Relaxed point defects in Sr4Sb2O (I4/mmm)

Each is one defect in a periodic cell, named by the atoms that it adds and removes. Nearby atoms may have rearranged, and its site needn't be the most stable one. Unless it was free, the lattice is the bulk crystal's, which may come from another functional.

Sb in place of one Sr atom (O8Sb17Sr31, charge -2, atomic moments summing to 0.4 μB), relaxed in r2SCAN:
56
Lattice="-9.9609 0 0 0 -9.9609 0 -4.9805 -4.9805 17.2998" pbc="T T T"
Sr -7.555 -9.976 0.103
Sr -2.408 -9.981 0.094
O -9.961 -5.023 0.09
Sr -9.961 -2.467 0.087
Sb -2.811 -7.422 2.321
Sb -7.363 -2.602 2.322
Sb -2.582 -2.606 2.345
Sb -7.136 -7.422 2.352
Sr -9.963 -5.021 2.817
Sr -4.972 -10.053 2.926
Sb -9.933 -8.408 3.03
Sr -4.979 -4.906 3.051
Sr -7.665 -7.555 5.581
Sr -2.29 -7.554 5.55
Sr -7.572 -2.44 5.575
Sr -2.397 -2.439 5.604
Sb -4.984 -9.989 6.273
Sb -9.963 -4.963 6.286
Sb -4.981 -4.98 6.322
Sb -9.964 -10.038 6.451
Sr -4.981 -7.491 8.636
Sr -12.45 -9.985 8.726
Sr -7.475 -9.987 8.728
Sr -9.963 -7.503 8.749
Sr -12.454 -5.007 8.678
Sr -7.469 -5.006 8.677
Sr -4.983 -2.516 8.683
Sr -9.961 -2.523 8.764
O -12.458 -12.479 8.905
O -7.466 -12.48 8.92
O -12.452 -7.492 8.899
O -7.473 -7.492 8.884
Sb -4.982 -9.976 11.047
Sb -4.982 -5.014 11.015
Sb -9.962 -9.982 11.078
Sb -9.961 -5.015 11.081
Sr -12.468 -12.495 11.543
Sr -7.452 -12.496 11.543
Sr -12.466 -7.483 11.541
Sr -7.455 -7.483 11.541
Sr -9.959 -9.974 14.392
Sr -4.981 -9.959 14.356
Sr -4.98 -5.061 14.386
Sr -9.962 -5.044 14.462
Sb -12.477 -12.481 14.887
Sb -7.445 -12.481 14.888
Sb -12.479 -7.511 14.906
Sb -7.443 -7.514 14.901
O -4.981 -5.038 16.807
O -9.962 -9.994 16.924
Sr -9.96 -12.493 17.122
O -9.961 -5.03 17.096
Sr -4.982 -12.522 17.201
Sr -12.427 -9.982 17.234
Sr -7.495 -9.979 17.232
Sr -9.961 -7.506 17.215

Sb in place of one Sr atom (O8Sb17Sr31, charge -4, atomic moments summing to 0.4 μB), relaxed in r2SCAN:
56
Lattice="-9.9609 0 0 0 -9.9609 0 -4.9805 -4.9805 17.2998" pbc="T T T"
Sr -7.539 -9.961 0.106
Sr -2.423 -9.96 0.108
Sr -9.962 -7.545 0.118
Sr -9.961 -2.42 0.114
Sb -7.281 -7.29 2.21
Sb -2.683 -7.288 2.2
Sb -7.283 -2.678 2.198
Sb -2.678 -2.674 2.213
Sr -4.985 -9.959 2.784
Sr -9.958 -4.982 2.77
Sr -4.979 -4.982 3.039
Sb -9.944 -9.958 3.802
Sr -2.173 -7.781 5.318
Sr -7.776 -2.182 5.323
Sr -7.767 -7.765 5.359
Sr -2.183 -2.185 5.353
Sb -4.977 -9.958 6.221
Sb -9.962 -4.978 6.218
Sb -4.989 -4.979 6.306
Sb -9.958 -9.958 6.809
Sr -4.979 -7.457 8.608
Sr -7.458 -4.979 8.611
Sr -2.504 -4.984 8.604
Sr -4.984 -2.504 8.607
Sr -9.96 -12.481 8.817
Sr -12.481 -9.96 8.82
Sr -7.439 -9.962 8.82
Sr -9.961 -7.439 8.823
O -12.47 -12.469 9.013
O -7.455 -12.468 9.031
O -12.47 -7.453 9.03
O -7.453 -7.453 9.019
Sb -4.978 -4.98 11.022
Sb -9.961 -9.963 11.118
Sb -4.98 -9.963 11.104
Sb -9.963 -4.982 11.105
Sr -12.491 -12.495 11.548
Sr -7.43 -12.493 11.554
Sr -12.492 -7.429 11.554
Sr -7.427 -7.43 11.551
Sr -9.96 -9.96 14.358
Sr -4.983 -4.98 14.421
Sr -4.98 -9.963 14.454
Sr -9.96 -4.981 14.46
Sb -12.489 -12.483 14.873
Sb -7.433 -12.484 14.876
Sb -12.491 -7.437 14.878
Sb -7.431 -7.438 14.873
O -9.96 -9.959 16.783
O -4.983 -4.98 16.866
Sr -9.963 -12.418 17.148
Sr -9.959 -7.501 17.149
Sr -12.419 -9.962 17.153
Sr -7.5 -9.96 17.152
O -4.98 -9.963 17.249
O -9.961 -4.98 17.211

Sr in place of one O atom (O7Sb16Sr33, charge +2), relaxed in r2SCAN:
56
Lattice="-9.9609 0 0 0 -9.9609 0 -4.9805 -4.9805 17.2998" pbc="T T T"
Sr -5.03 -7.44 0.041
Sr -5.025 -2.521 0.046
Sr -0.047 -7.398 0.069
Sr -7.5 -4.982 0.06
Sr -2.55 -4.978 0.1
Sr -0.027 -2.562 0.063
Sr -2.592 -9.95 0.282
O -10 -4.981 0.285
Sb -7.484 -7.496 2.399
Sb -7.478 -2.472 2.403
Sb -2.565 -7.457 2.46
Sb -2.561 -2.495 2.456
Sr -9.997 -4.978 2.936
Sr -9.951 -9.962 3.117
Sr -5.065 -9.962 3.093
Sr -5.028 -4.984 3.05
Sr -7.518 -7.441 5.695
Sr -2.534 -7.412 5.739
Sr -7.523 -2.52 5.7
Sr -2.535 -2.549 5.733
Sb -5.061 -9.959 6.34
Sb -9.982 -9.963 6.35
Sb -10 -4.981 6.355
Sb -5.037 -4.983 6.374
Sr -2.54 -9.962 8.521
Sr -9.994 -12.454 8.711
Sr -5.045 -12.456 8.714
Sr -7.52 -9.961 8.705
Sr -9.993 -7.47 8.705
Sr -5.045 -7.465 8.719
Sr -7.524 -4.982 8.761
Sr -2.533 -4.981 8.776
O -7.523 -12.461 8.949
O -12.499 -12.421 8.862
O -12.496 -7.501 8.857
O -7.523 -7.462 8.95
Sb -5.062 -9.958 11.036
Sb -9.97 -9.962 11.064
Sb -5.038 -4.98 11.122
Sb -10.009 -4.983 11.172
Sr -12.487 -12.066 11.413
Sr -12.481 -7.858 11.41
Sr -7.538 -12.388 11.552
Sr -7.548 -7.534 11.556
Sr -12.527 -4.982 13.11
Sr -5.055 -9.967 14.313
Sr -5.565 -4.975 14.414
Sr -9.991 -9.955 14.479
Sr -9.587 -4.984 14.632
Sb -12.534 -12.387 14.932
Sb -12.52 -7.543 14.926
Sb -7.507 -12.367 15.002
Sb -7.496 -7.552 15.008
O -9.962 -4.982 17.136
O -10.011 -9.961 17.202
Sr -12.417 -4.987 17.275

Sr in place of one O atom (O7Sb16Sr33, charge +4), relaxed in r2SCAN:
56
Lattice="-9.9609 0 0 0 -9.9609 0 -4.9805 -4.9805 17.2998" pbc="T T T"
Sr -5.022 -7.424 0.052
Sr -0.039 -7.303 0.09
Sr -7.488 -4.977 0.064
Sr -2.57 -4.981 0.102
Sr -0.049 -2.657 0.085
Sr -5.024 -2.535 0.052
Sr -2.671 -9.963 0.23
O -10.003 -4.979 0.217
Sb -7.534 -7.535 2.385
Sb -2.51 -7.506 2.436
Sb -2.519 -2.459 2.439
Sb -7.54 -2.416 2.375
Sr -9.993 -4.978 3.031
Sr -5.059 -9.959 3.131
Sr -5.033 -4.982 3.073
Sr -9.981 -9.956 3.281
Sr -7.518 -7.448 5.758
Sr -2.541 -7.418 5.784
Sr -7.523 -2.513 5.752
Sr -2.541 -2.543 5.781
Sb -5.058 -9.958 6.341
Sb -5.034 -4.979 6.341
Sb -9.979 -9.963 6.407
Sb -10.007 -4.98 6.354
Sr -2.55 -9.964 8.526
Sr -9.994 -12.461 8.727
Sr -5.044 -12.453 8.696
Sr -7.516 -9.965 8.704
Sr -9.997 -7.467 8.719
Sr -5.047 -7.471 8.699
Sr -7.526 -4.983 8.745
O -12.499 -12.425 8.849
O -12.499 -7.501 8.844
Sr -2.523 -4.982 8.76
O -7.52 -12.462 8.926
O -7.523 -7.466 8.909
Sb -5.063 -9.96 11.05
Sb -9.972 -9.967 11.101
Sb -5.017 -4.981 11.065
Sb -9.978 -4.988 11.166
Sr -12.502 -12.071 11.381
Sr -12.489 -7.856 11.38
Sr -7.537 -12.386 11.522
Sr -7.547 -7.541 11.522
Sr -12.495 -4.972 13.044
Sr -5.569 -4.993 14.21
Sr -5.064 -9.965 14.305
Sr -9.986 -9.955 14.462
Sr -9.574 -4.978 14.564
Sb -12.575 -12.445 14.974
Sb -7.461 -12.432 15.049
Sb -12.587 -7.462 14.977
Sb -7.461 -7.496 15.042
O -10.016 -9.96 17.193
O -9.955 -4.98 17.166
Sr -12.306 -14.934 17.296

Sr in place of one O atom (O7Sb16Sr33, charge -2), loosely relaxed in r2SCAN:
56
Lattice="-9.9609 0 0 0 -9.9609 0 -4.9805 -4.9805 17.2998" pbc="T T T"
Sr -0.002 -9.96 0.005
Sr -4.981 -7.448 0.001
Sr -2.679 -9.952 0.11
Sr -9.97 -7.286 0.108
Sb -7.471 -7.46 2.4
Sb -2.542 -7.412 2.437
Sb -7.491 -2.47 2.365
Sb -2.499 -2.493 2.406
Sr -5.033 -9.948 2.941
Sr -4.988 -4.976 2.94
Sr -9.971 -4.929 2.946
Sr -9.95 -9.97 3.007
Sr -7.47 -7.479 5.72
Sr -2.502 -7.462 5.723
Sr -7.486 -2.476 5.708
Sr -2.486 -2.492 5.723
Sb -9.962 -9.958 6.32
Sb -4.988 -9.958 6.265
Sb -9.965 -4.98 6.264
Sb -4.988 -4.976 6.293
O -12.449 -7.474 8.647
O -7.468 -7.475 8.646
Sr -4.981 -7.476 8.65
Sr -7.467 -4.982 8.638
O -7.469 -2.494 8.642
Sr -4.981 -2.496 8.636
O -2.489 -2.494 8.646
Sr -9.958 -12.452 8.663
Sr -7.472 -9.966 8.663
Sr -2.49 -9.967 8.651
Sr -9.956 -7.471 8.654
Sr -12.446 -4.981 8.651
Sb -9.95 -9.969 11.006
Sb -4.972 -9.967 11.034
Sb -9.949 -4.99 11.036
Sb -4.979 -4.988 10.981
Sr -12.45 -12.456 11.576
Sr -7.452 -12.47 11.595
Sr -12.436 -7.484 11.573
Sr -7.469 -7.469 11.578
Sr -4.984 -4.977 14.291
Sr -9.949 -9.972 14.357
Sr -4.966 -10.015 14.376
Sr -9.904 -4.997 14.371
Sb -12.439 -12.454 14.89
Sb -7.436 -12.487 14.931
Sb -12.393 -7.528 14.854
Sb -7.468 -7.487 14.891
O -4.977 -9.966 17.236
Sr -4.966 -7.66 17.185
Sr -12.267 -4.996 17.186
Sr -12.423 -9.965 17.287
O -9.958 -9.964 17.288
Sr -7.493 -9.961 17.297
Sr -9.956 -7.499 17.287
O -9.961 -4.984 17.26

Sr in place of one O atom (O7Sb16Sr33, charge +3, atomic moments summing to 0.2 μB), loosely relaxed in r2SCAN:
56
Lattice="-9.9609 0 0 0 -9.9609 0 -4.9805 -4.9805 17.2998" pbc="T T T"
Sr -5.027 -7.435 0.043
Sr -5.026 -2.524 0.046
Sr -0.048 -7.359 0.093
Sr -7.499 -4.98 0.068
Sr -2.559 -4.979 0.099
Sr -0.043 -2.6 0.089
Sr -2.624 -9.958 0.243
O -10.005 -4.98 0.289
Sb -7.504 -7.518 2.394
Sb -2.55 -7.483 2.446
Sb -7.503 -2.451 2.393
Sb -2.55 -2.473 2.446
Sr -9.997 -4.979 2.974
Sr -5.06 -9.961 3.11
Sr -5.036 -4.981 3.056
Sr -9.97 -9.962 3.183
Sr -7.521 -7.447 5.731
Sr -7.524 -2.514 5.731
Sr -2.537 -7.417 5.762
Sr -2.536 -2.542 5.762
Sb -5.059 -9.957 6.343
Sb -9.98 -9.965 6.362
Sb -10.004 -4.981 6.354
Sb -5.035 -4.98 6.364
Sr -2.541 -9.962 8.524
Sr -9.993 -12.455 8.72
Sr -5.045 -12.452 8.703
Sr -7.521 -9.962 8.703
Sr -9.992 -7.471 8.715
Sr -5.044 -7.47 8.707
O -12.495 -7.499 8.849
Sr -7.526 -4.982 8.751
Sr -2.526 -4.981 8.767
O -7.52 -12.461 8.93
O -12.499 -12.423 8.851
O -7.52 -7.463 8.928
Sb -5.063 -9.96 11.042
Sb -9.973 -9.967 11.084
Sb -5.027 -4.981 11.109
Sb -9.991 -4.986 11.164
Sr -12.494 -12.067 11.389
Sr -12.486 -7.858 11.389
Sr -7.536 -12.39 11.538
Sr -7.544 -7.534 11.537
Sr -12.489 -4.978 13.063
Sr -5.07 -9.965 14.304
Sr -5.54 -4.979 14.347
Sr -9.989 -9.954 14.468
Sr -9.567 -4.98 14.603
Sb -12.564 -12.418 14.948
Sb -12.562 -7.502 14.945
Sb -7.481 -12.395 15.02
Sb -7.474 -7.524 15.022
O -9.965 -4.98 17.143
O -10.016 -9.96 17.196
Sr -12.377 -4.982 17.287

Sr in place of one Sb atom (O8Sb15Sr33, charge +1, atomic moments summing to 0.5 μB), relaxed in r2SCAN:
56
Lattice="-9.9609 0 0 0 -9.9609 0 -4.9805 -4.9805 17.2998" pbc="T T T"
Sr -4.984 -7.465 0.034
Sr -7.464 -4.979 0.041
Sr -2.497 -4.978 0.035
Sr -4.983 -2.495 0.032
O -4.982 -4.979 0.327
Sr -9.98 -9.952 2.229
Sb -7.536 -7.543 2.439
Sb -2.434 -7.533 2.421
Sb -7.542 -2.41 2.417
Sb -2.43 -2.423 2.444
Sr -4.962 -4.988 2.859
Sr -4.973 -9.957 3.001
Sr -9.971 -4.982 2.975
Sr -9.872 -10.01 5.432
Sr -7.29 -2.679 5.741
Sr -7.297 -7.264 5.803
Sr -2.63 -7.331 5.821
Sr -2.68 -2.653 5.848
Sb -5.034 -9.961 6.289
Sb -9.95 -4.954 6.281
Sb -4.979 -4.979 6.336
Sr -2.509 -9.958 8.645
O -2.506 -12.462 8.704
Sr -7.462 -9.971 8.678
O -12.467 -7.454 8.744
Sr -9.96 -7.45 8.655
Sr -9.946 -2.5 8.665
Sr -4.988 -12.445 8.791
O -7.459 -7.453 8.813
Sr -4.984 -7.476 8.772
Sr -12.443 -4.979 8.764
Sr -7.473 -4.974 8.799
O -7.449 -12.472 8.938
Sb -9.983 -9.95 10.988
Sb -4.962 -9.953 11.059
Sb -9.979 -4.985 11.06
Sb -4.96 -4.988 11.095
Sr -7.484 -12.436 11.54
Sr -7.488 -7.486 11.544
Sr -12.433 -12.434 11.566
Sr -12.438 -7.482 11.557
Sr -9.962 -9.957 14.24
Sr -4.977 -9.957 14.362
Sr -9.966 -4.985 14.376
Sr -4.98 -4.984 14.356
Sb -12.413 -12.406 14.924
Sb -7.505 -12.41 14.928
Sb -12.417 -7.516 14.92
Sb -7.505 -7.513 14.916
Sr -4.98 -12.388 17.176
O -4.981 -9.961 17.225
Sr -4.981 -7.532 17.176
Sr -12.391 -4.982 17.172
O -9.962 -4.98 17.164
Sr -7.535 -4.982 17.172
O -4.984 -4.979 17.156

Sr in place of one Sb atom (O8Sb15Sr33, charge +3), relaxed in r2SCAN:
56
Lattice="-9.9609 0 0 0 -9.9609 0 -4.9805 -4.9805 17.2998" pbc="T T T"
Sr -2.584 -4.973 0.024
Sr -0.095 -2.513 0.004
Sr -7.554 -9.957 0.106
O -0.143 -9.954 0.103
Sr -5.078 -7.452 0.063
Sr -7.556 -4.977 0.105
Sr -5.075 -2.501 0.064
O -5.062 -9.958 0.193
O -5.085 -4.976 0.301
Sb -2.573 -7.431 2.39
Sb -2.565 -2.523 2.398
Sr -10.459 -9.954 2.545
Sb -7.61 -7.518 2.548
Sb -7.611 -2.441 2.537
Sr -4.795 -9.963 2.792
Sr -4.99 -4.974 2.88
Sr -10.073 -4.98 2.975
Sr -7.925 -9.963 4.616
Sr -2.527 -7.412 5.773
Sr -2.529 -2.565 5.791
Sr -7.293 -2.981 5.938
Sr -7.305 -7.004 5.975
Sb -5.076 -9.959 6.208
Sb -9.95 -4.974 6.304
Sb -4.848 -4.985 6.325
O -2.453 -7.505 8.356
O -2.453 -2.458 8.352
O -7.444 -7.446 8.49
O -7.441 -2.526 8.497
Sr -2.503 -9.959 8.625
Sr -9.948 -7.463 8.634
Sr -9.942 -2.501 8.632
Sr -4.939 -12.457 8.682
Sr -7.419 -9.968 8.674
Sr -4.933 -7.471 8.685
Sr -12.409 -4.983 8.656
Sr -7.456 -4.983 8.883
Sb -9.974 -9.961 10.965
Sb -4.954 -9.963 11.04
Sb -9.988 -4.981 11.052
Sb -4.927 -4.986 11.076
Sr -12.458 -12.446 11.725
Sr -7.47 -12.415 11.686
Sr -12.456 -7.481 11.727
Sr -7.47 -7.505 11.686
Sr -10.037 -9.96 14.329
Sr -10.082 -4.978 14.367
Sr -5.019 -4.977 14.409
Sr -5.033 -9.956 14.459
Sb -7.583 -12.421 14.94
Sb -7.584 -7.492 14.938
Sb -12.511 -12.444 15.009
Sb -12.509 -7.468 15.007
Sr -7.609 -4.978 17.13
Sr -5.075 -12.416 17.295
O -5.057 -9.956 17.286

Sr in place of one Sb atom (O8Sb15Sr33, charge +5), relaxed in r2SCAN:
56
Lattice="-9.9609 0 0 0 -9.9609 0 -4.9805 -4.9805 17.2998" pbc="T T T"
O -0.108 -9.953 0.028
Sr -2.563 -4.974 0.034
Sr -7.505 -9.956 0.073
Sr -5.045 -7.448 0.078
Sr -7.532 -4.976 0.095
Sr -5.042 -2.506 0.074
O -5.026 -9.959 0.198
O -5.061 -4.975 0.35
Sr -10.37 -9.949 2.428
Sb -2.51 -7.443 2.413
Sb -2.495 -2.509 2.426
Sb -7.612 -7.507 2.545
Sb -7.604 -2.448 2.531
Sr -4.687 -9.963 2.763
Sr -4.972 -4.971 2.868
Sr -10.063 -4.983 2.982
Sr -7.76 -9.96 4.492
Sr -2.66 -7.312 5.765
Sr -2.658 -2.656 5.776
Sr -7.308 -6.974 5.932
Sr -7.303 -3.005 5.911
Sb -5.077 -9.968 6.214
Sb -9.99 -4.984 6.315
Sb -4.896 -4.986 6.352
O -2.468 -7.53 8.301
O -2.465 -2.436 8.295
O -7.511 -7.474 8.397
O -7.507 -2.499 8.394
Sr -7.376 -9.965 8.744
Sr -2.61 -9.962 8.705
Sr -4.972 -7.467 8.686
Sr -9.989 -7.37 8.736
Sr -2.503 -4.984 8.677
Sr -9.986 -2.597 8.736
Sr -4.974 -2.504 8.684
Sr -7.471 -4.984 8.868
Sb -9.988 -9.968 10.878
Sb -4.987 -9.964 11.064
Sb -10.011 -4.984 11.08
Sb -4.963 -4.987 11.072
Sr -12.506 -12.467 11.794
Sr -7.457 -12.454 11.759
Sr -12.514 -7.459 11.796
Sr -7.464 -7.479 11.758
Sr -10.027 -9.957 14.304
Sr -10.067 -4.977 14.399
Sr -5.026 -9.953 14.496
Sr -4.997 -4.977 14.452
Sb -12.475 -12.433 15.023
Sb -7.583 -12.405 14.959
Sb -12.473 -7.476 15.023
Sb -7.58 -7.501 14.961
Sr -7.585 -4.975 17.101
O -5.037 -9.955 17.224
Sr -5.05 -12.404 17.267
Sr -5.049 -7.507 17.272

Sr in place of one Sb atom (O8Sb15Sr33, charge -1, atomic moments summing to 0.5 μB), relaxed in r2SCAN:
56
Lattice="-9.9609 0 0 0 -9.9609 0 -4.9805 -4.9805 17.2998" pbc="T T T"
Sr -2.41 -4.958 0.027
O -4.893 -4.959 0.07
Sb -7.36 -7.422 2.286
Sb -7.354 -2.483 2.29
Sb -2.376 -7.492 2.387
Sb -2.386 -2.421 2.378
Sr -9.637 -9.941 2.53
Sr -5.001 -4.977 2.809
Sr -4.939 -9.94 2.942
Sr -9.869 -4.908 3.014
Sr -10.838 -10.06 5.541
Sr -7.586 -7.519 5.644
Sr -2.731 -7.1 5.642
Sr -2.782 -2.905 5.644
Sr -7.549 -2.44 5.639
Sb -4.778 -9.986 6.248
Sb -10.07 -4.981 6.319
Sb -5.185 -5.018 6.293
Sr -7.538 -9.984 8.647
Sr -5.042 -12.474 8.738
Sr -10.064 -7.514 8.669
Sr -5.036 -7.507 8.727
Sr -7.573 -5.004 8.696
Sr -10.062 -2.504 8.686
Sr -2.548 -9.99 8.761
O -7.528 -12.471 8.884
O -7.524 -7.493 8.873
Sr -12.506 -5.007 8.866
O -12.553 -12.521 9.087
O -12.548 -7.453 9.086
Sb -9.983 -9.979 11.08
Sb -5.052 -9.981 11.077
Sb -9.99 -5 11.088
Sb -5.076 -5.004 11.075
Sr -7.536 -12.445 11.512
Sr -7.534 -7.507 11.506
Sr -12.486 -12.444 11.571
Sr -12.488 -7.513 11.57
Sr -9.894 -9.948 14.337
Sr -4.949 -4.957 14.337
Sr -4.957 -9.947 14.378
Sr -9.871 -4.961 14.37
Sb -12.372 -12.418 14.916
Sb -7.405 -12.42 14.928
Sb -12.368 -7.463 14.917
Sb -7.41 -7.464 14.922
Sr -14.855 -12.395 17.246
O -14.874 -9.932 17.162
Sr -12.378 -9.935 17.241
Sr -14.861 -7.472 17.223
Sr -12.324 -4.955 17.161
O -9.867 -4.958 17.19
O -14.83 -14.918 17.294
Sr -7.396 -14.916 17.29
Sr -9.875 -12.428 17.27
Sr -9.871 -7.449 17.268

Sr in place of one Sb atom (O8Sb15Sr33, charge -3, atomic moments summing to 0.6 μB), relaxed in r2SCAN:
56
Lattice="-9.9609 0 0 0 -9.9609 0 -4.9805 -4.9805 17.2998" pbc="T T T"
Sb -2.456 -7.498 2.278
Sb -7.335 -7.395 2.265
Sb -7.347 -2.521 2.256
Sb -2.437 -2.429 2.297
Sr -9.685 -9.891 2.566
Sr -4.974 -9.956 3.02
Sr -4.885 -4.974 2.986
Sr -10.016 -4.94 3.118
Sr -7.607 -7.519 5.607
Sr -2.571 -7.082 5.553
Sr -2.782 -2.918 5.584
Sr -7.474 -2.457 5.582
Sr -10.597 -10.188 5.677
Sb -4.818 -9.969 6.269
Sb -5.182 -5.038 6.355
Sb -10.009 -4.878 6.381
Sr -10.055 -12.43 8.745
Sr -7.555 -9.99 8.656
Sr -10.055 -7.511 8.683
Sr -5.031 -7.506 8.691
Sr -7.572 -4.986 8.74
Sr -5.039 -12.46 8.768
Sr -2.549 -9.992 8.769
O -7.529 -7.491 8.931
Sr -12.498 -4.985 8.854
O -7.504 -12.464 9.043
O -12.536 -7.446 9.089
O -12.566 -12.508 9.171
Sb -10 -9.962 11.141
Sb -5.05 -9.959 11.094
Sb -10.002 -5.004 11.118
Sb -5.065 -5.012 11.108
Sr -7.542 -12.429 11.55
Sr -7.538 -7.514 11.517
Sr -12.484 -12.433 11.607
Sr -12.485 -7.51 11.574
Sr -9.911 -9.945 14.419
Sr -4.949 -9.94 14.401
Sr -9.885 -4.971 14.394
Sr -4.944 -4.97 14.364
Sb -12.412 -12.445 14.908
Sb -7.395 -12.449 14.895
Sb -12.411 -7.448 14.892
Sb -7.394 -7.445 14.885
O -9.888 -9.946 17.001
O -4.929 -9.939 17.032
O -9.891 -4.967 17.026
O -14.845 -14.916 17.243
Sr -7.416 -14.921 17.246
Sr -14.876 -12.398 17.23
Sr -9.891 -12.43 17.228
Sr -14.874 -7.476 17.247
Sr -9.887 -7.46 17.224
Sr -12.343 -4.968 17.172
Sr -12.384 -9.94 17.253
Sr -7.412 -9.943 17.251

Sr in place of one Sb atom (O8Sb15Sr33, charge +2, atomic moments summing to 0.2 μB), relaxed in r2SCAN:
56
Lattice="-9.9609 0 0 0 -9.9609 0 -4.9805 -4.9805 17.2998" pbc="T T T"
Sr -5.096 -2.507 0.046
Sr -7.569 -9.966 0.109
O -0.161 -9.973 0.059
Sr -5.093 -7.468 0.06
Sr -7.573 -4.985 0.092
O -5.085 -9.968 0.212
O -5.104 -4.988 0.237
Sb -2.581 -7.434 2.376
Sb -2.601 -2.564 2.353
Sr -10.495 -10.007 2.523
Sb -7.645 -2.43 2.542
Sb -7.642 -7.521 2.554
Sr -4.886 -9.964 2.834
Sr -5.001 -4.988 2.879
Sr -10.068 -4.974 3.053
Sr -8.206 -9.917 4.787
Sr -2.499 -7.45 5.759
Sr -2.491 -2.513 5.759
Sr -7.253 -2.939 5.939
Sr -7.233 -7.037 5.996
Sb -5.1 -9.945 6.211
Sb -9.903 -4.988 6.321
Sb -4.803 -4.978 6.323
O -2.418 -7.503 8.38
O -2.437 -2.459 8.365
O -7.414 -2.506 8.539
Sr -9.923 -12.436 8.616
Sr -2.488 -9.961 8.608
Sr -9.898 -7.483 8.622
Sr -12.369 -4.979 8.648
Sr -4.912 -12.442 8.689
Sr -7.387 -9.939 8.686
Sr -4.896 -7.456 8.72
O -7.382 -7.405 8.719
Sr -7.44 -4.957 8.905
Sb -9.968 -9.962 10.982
Sb -9.977 -4.956 11.044
Sb -4.91 -9.963 11.051
Sb -4.885 -4.963 11.083
Sr -7.454 -7.496 11.591
Sr -12.435 -12.434 11.71
Sr -7.464 -12.397 11.659
Sr -12.423 -7.48 11.703
Sr -10.043 -9.964 14.347
Sr -10.084 -4.988 14.336
Sr -5.03 -4.987 14.406
Sr -5.034 -9.964 14.468
Sb -7.602 -12.442 14.925
Sb -7.601 -7.489 14.907
Sb -12.513 -12.462 15.002
Sb -12.515 -7.469 14.995
O -5.07 -9.97 17.144
Sr -7.636 -4.992 17.126
Sr -5.092 -12.431 17.288
Sr -7.577 -9.971 17.294
Sr -5.093 -7.511 17.266

Sr in place of one Sb atom (O8Sb15Sr33, charge +4, atomic moments summing to 0.2 μB), loosely relaxed in r2SCAN:
56
Lattice="-9.9609 0 0 0 -9.9609 0 -4.9805 -4.9805 17.2998" pbc="T T T"
Sr -2.571 -4.977 0.031
Sr -7.524 -9.959 0.09
O -0.123 -9.957 0.076
Sr -5.059 -7.453 0.075
Sr -7.541 -4.978 0.099
Sr -5.058 -2.506 0.07
O -5.04 -9.962 0.211
O -5.071 -4.978 0.33
Sb -2.534 -7.439 2.402
Sb -2.528 -2.522 2.413
Sr -10.413 -9.952 2.498
Sb -7.61 -7.51 2.547
Sb -7.607 -2.449 2.536
Sr -4.731 -9.966 2.771
Sr -4.984 -4.976 2.872
Sr -10.07 -4.984 2.98
Sr -7.81 -9.96 4.54
Sr -2.602 -7.349 5.768
Sr -2.597 -2.616 5.783
Sr -7.315 -2.986 5.925
Sr -7.319 -6.991 5.953
Sb -5.061 -9.96 6.21
Sb -9.972 -4.979 6.31
Sb -4.875 -4.983 6.341
O -2.462 -7.515 8.323
O -2.46 -2.445 8.315
O -7.477 -7.456 8.436
O -7.476 -2.508 8.427
Sr -7.405 -9.963 8.698
Sr -2.561 -9.959 8.669
Sr -4.955 -7.464 8.686
Sr -9.969 -7.409 8.687
Sr -12.441 -4.982 8.67
Sr -9.966 -2.551 8.684
Sr -4.959 -2.499 8.678
Sr -7.46 -4.98 8.868
Sb -9.981 -9.959 10.922
Sb -4.975 -9.962 11.053
Sb -10.005 -4.978 11.059
Sb -4.948 -4.984 11.081
Sr -7.463 -12.429 11.729
Sr -7.467 -7.493 11.722
Sr -12.487 -12.453 11.763
Sr -12.488 -7.47 11.765
Sr -10.032 -9.961 14.314
Sr -10.072 -4.98 14.384
Sr -5.007 -4.98 14.431
Sr -5.031 -9.957 14.483
Sb -12.491 -12.444 15.022
Sb -7.584 -12.414 14.952
Sb -12.492 -7.471 15.021
Sb -7.583 -7.499 14.952
Sr -7.594 -4.979 17.118
O -5.045 -9.959 17.233
Sr -5.063 -12.414 17.284
Sr -5.063 -7.504 17.289

Sr in place of one Sb atom (O8Sb15Sr33, charge -2, atomic moments summing to 0.3 μB), relaxed in r2SCAN:
56
Lattice="-9.9609 0 0 0 -9.9609 0 -4.9805 -4.9805 17.2998" pbc="T T T"
Sb -2.482 -7.456 2.273
Sb -7.355 -7.372 2.26
Sb -7.385 -2.491 2.298
Sb -2.387 -2.375 2.382
Sr -9.725 -9.775 2.537
Sr -4.987 -9.912 2.997
Sr -4.911 -4.995 2.97
Sr -9.998 -5.024 3.063
Sr -10.522 -10.256 5.617
Sr -7.585 -7.553 5.621
Sr -2.542 -7.159 5.569
Sr -2.814 -2.936 5.644
Sr -7.383 -2.497 5.626
Sb -4.856 -10.005 6.271
Sb -9.992 -4.887 6.348
Sb -5.162 -5.087 6.352
Sr -10.037 -12.464 8.731
Sr -7.539 -10.009 8.676
Sr -2.54 -10.01 8.736
Sr -10.046 -7.525 8.678
Sr -5.027 -7.536 8.695
Sr -7.56 -5.018 8.732
Sr -5.032 -12.482 8.785
Sr -12.493 -5.019 8.847
O -7.528 -7.513 8.912
O -7.499 -12.493 8.994
O -12.549 -12.533 9.109
O -12.526 -7.473 9.054
Sb -9.994 -9.98 11.124
Sb -5.04 -9.983 11.095
Sb -9.995 -5.022 11.108
Sb -5.052 -5.028 11.088
Sr -7.538 -12.447 11.545
Sr -7.538 -7.531 11.521
Sr -12.469 -12.441 11.589
Sr -12.477 -7.534 11.564
Sr -9.923 -9.912 14.417
Sr -4.96 -9.903 14.387
Sr -9.904 -4.964 14.391
Sr -4.958 -4.958 14.355
Sb -12.419 -12.414 14.904
Sb -7.417 -12.417 14.896
Sb -12.416 -7.42 14.913
Sb -7.412 -7.42 14.911
O -9.898 -9.909 17.071
O -4.943 -9.909 17.071
O -9.904 -4.945 17.081
Sr -14.897 -12.367 17.175
Sr -9.912 -12.404 17.214
Sr -12.359 -4.942 17.166
O -14.859 -14.874 17.27
Sr -7.428 -14.889 17.253
Sr -12.399 -9.913 17.254
Sr -7.421 -9.907 17.257
Sr -14.878 -7.442 17.28
Sr -9.894 -7.43 17.274
